Relaxed point defects in Y2Ge5 (Pmmn)

Each is one defect in a periodic cell, named by the atoms that it adds and removes. Nearby atoms may have rearranged, and its site needn't be the most stable one. Unless it was free, the lattice is the bulk crystal's, which may come from another functional.

Al in place of one Y atom (AlGe60Y23), relaxed in r2SCAN:
84
Lattice="3.8967 -8.0215 0 7.7935 8.0215 0 15.5869 20.0538 18.8324" pbc="T T T"
Ge 4.864 -4.935 0.014
Ge 0.932 -0.971 0.06
Ge 4.908 -1.027 0.099
Ge 8.857 -0.995 0.12
Ge 4.893 3.025 0.1
Ge 8.812 3.002 0.122
Al 9.402 9.11 1.673
Y 4.826 -2.992 2.393
Y 4.849 1.006 2.371
Y 8.731 0.999 2.401
Y 4.842 5.018 2.385
Y 8.755 4.993 2.39
Ge 6.789 -1.012 3.343
Ge 6.786 3.022 3.34
Ge 10.604 7.091 3.301
Ge 10.609 10.974 3.319
Ge 10.74 2.913 3.351
Ge 6.836 7.102 3.357
Ge 8.742 -1.018 4.924
Ge 8.745 3.004 4.915
Ge 12.598 7.042 4.883
Ge 12.601 11.009 4.895
Ge 12.626 3.008 4.969
Ge 8.733 7.014 4.96
Y 10.68 0.996 5.915
Y 6.788 5 5.917
Y 10.68 5.016 5.921
Y 14.561 5.011 5.92
Y 10.68 9.022 5.938
Y 14.583 9.017 5.905
Ge 10.7 3.005 8.176
Ge 8.743 5.015 8.218
Ge 12.633 5.008 8.218
Ge 10.685 7.014 8.182
Ge 14.597 7.022 8.173
Ge 8.738 9.025 8.22
Ge 12.645 9.03 8.213
Ge 16.529 9.025 8.214
Ge 10.689 11.031 8.18
Ge 14.593 11.018 8.174
Ge 12.631 13.04 8.204
Ge 14.594 15.034 8.176
Ge 14.608 7.011 10.637
Ge 10.71 11.022 10.642
Ge 14.61 11.031 10.637
Ge 18.503 11.023 10.639
Ge 14.608 15.027 10.639
Ge 18.506 15.036 10.643
Ge 12.653 5.013 10.681
Ge 12.646 9.022 10.676
Ge 16.551 9.024 10.676
Ge 12.651 13.033 10.669
Ge 16.543 13.033 10.678
Ge 16.547 17.046 10.68
Y 12.669 11.03 12.933
Y 16.567 11.033 12.937
Y 12.669 15.039 12.932
Y 16.564 15.04 12.938
Y 20.464 15.04 12.935
Y 16.563 19.053 12.938
Ge 14.623 9.027 13.922
Ge 14.625 13.033 13.913
Ge 18.517 13.036 13.929
Ge 14.617 17.043 13.924
Ge 18.518 17.044 13.914
Ge 18.519 21.055 13.924
Ge 16.572 9.026 15.512
Ge 16.567 13.031 15.519
Ge 20.468 13.035 15.507
Ge 16.569 17.039 15.497
Ge 20.469 17.046 15.499
Ge 20.481 21.054 15.497
Y 18.529 11.025 16.463
Y 18.52 15.043 16.477
Y 22.422 15.047 16.458
Y 18.521 19.033 16.468
Y 22.418 19.043 16.506
Y 22.429 23.066 16.505
Ge 18.847 21.032 18.583
Ge 26.194 21.042 18.694
Ge 18.527 17.024 18.792
Ge 22.39 16.966 18.81
Ge 22.412 21.066 18.8
Ge 22.422 25.14 18.794

Al in place of one Ge atom (AlGe59Y24), relaxed in r2SCAN:
84
Lattice="3.8967 -8.0215 0 7.7935 8.0215 0 15.5869 20.0538 18.8324" pbc="T T T"
Ge 4.877 -5.011 0.083
Ge 0.982 -1 0.08
Ge 4.875 -1 0.081
Ge 8.777 -1.001 0.083
Ge 4.878 3.01 0.081
Ge 8.773 3.007 0.079
Y 4.867 -3.008 2.359
Y 4.869 1.004 2.362
Y 8.765 1.002 2.363
Y 4.869 5.014 2.36
Y 8.767 5.013 2.357
Y 8.767 9.025 2.363
Ge 6.817 -1.005 3.316
Ge 6.816 3.01 3.317
Ge 10.717 3.007 3.33
Ge 6.82 7.017 3.333
Ge 10.71 7.019 3.33
Ge 10.711 11.031 3.335
Ge 8.758 -1.012 4.91
Ge 8.759 3.009 4.907
Ge 12.662 2.996 4.927
Ge 8.765 7.028 4.927
Ge 12.667 7.015 4.907
Ge 12.668 11.036 4.912
Y 10.688 0.999 5.875
Y 6.82 5.009 5.904
Y 10.713 5.011 5.888
Y 14.605 5.013 5.904
Y 10.737 9.021 5.876
Y 14.61 9.022 5.902
Ge 10.72 2.998 8.137
Ge 10.707 7.026 8.139
Ge 10.712 11.003 8.145
Ge 14.612 15.06 8.145
Ge 8.797 4.966 8.198
Ge 12.628 5.069 8.198
Ge 14.617 7.013 8.165
Ge 12.651 9.048 8.197
Ge 16.568 9.008 8.198
Ge 14.607 11.031 8.165
Ge 12.662 13.037 8.198
Al 8.763 9.027 8.33
Ge 14.607 7.015 10.629
Ge 10.687 11.046 10.614
Ge 14.624 11.025 10.628
Ge 18.541 10.999 10.609
Ge 14.645 15.016 10.614
Ge 18.485 15.062 10.611
Ge 12.683 5 10.666
Ge 12.677 9.016 10.66
Ge 16.548 9.037 10.66
Ge 12.662 13.037 10.665
Ge 16.54 13.052 10.666
Ge 16.563 17.048 10.806
Y 12.664 11.028 12.919
Y 16.57 11.033 12.919
Y 12.672 15.048 12.92
Y 20.456 15.044 12.92
Y 16.566 15.04 12.958
Y 16.564 19.057 12.958
Ge 14.616 9.026 13.913
Ge 14.613 13.031 13.911
Ge 18.513 13.037 13.923
Ge 14.61 17.047 13.929
Ge 18.519 17.048 13.929
Ge 18.516 21.064 13.912
Ge 16.558 9.026 15.51
Ge 16.561 13.034 15.503
Ge 20.464 13.038 15.504
Ge 16.564 17.046 15.509
Ge 20.467 17.045 15.51
Ge 20.461 21.057 15.496
Y 18.511 11.031 16.469
Y 18.512 15.039 16.471
Y 22.41 15.042 16.471
Y 22.406 19.05 16.473
Y 18.515 19.053 16.468
Y 22.406 23.06 16.469
Ge 18.506 17.044 18.747
Ge 22.402 21.058 18.75
Ge 22.397 25.067 18.749
Ge 22.4 17.043 18.756
Ge 18.503 21.053 18.751
Ge 26.296 21.053 18.752
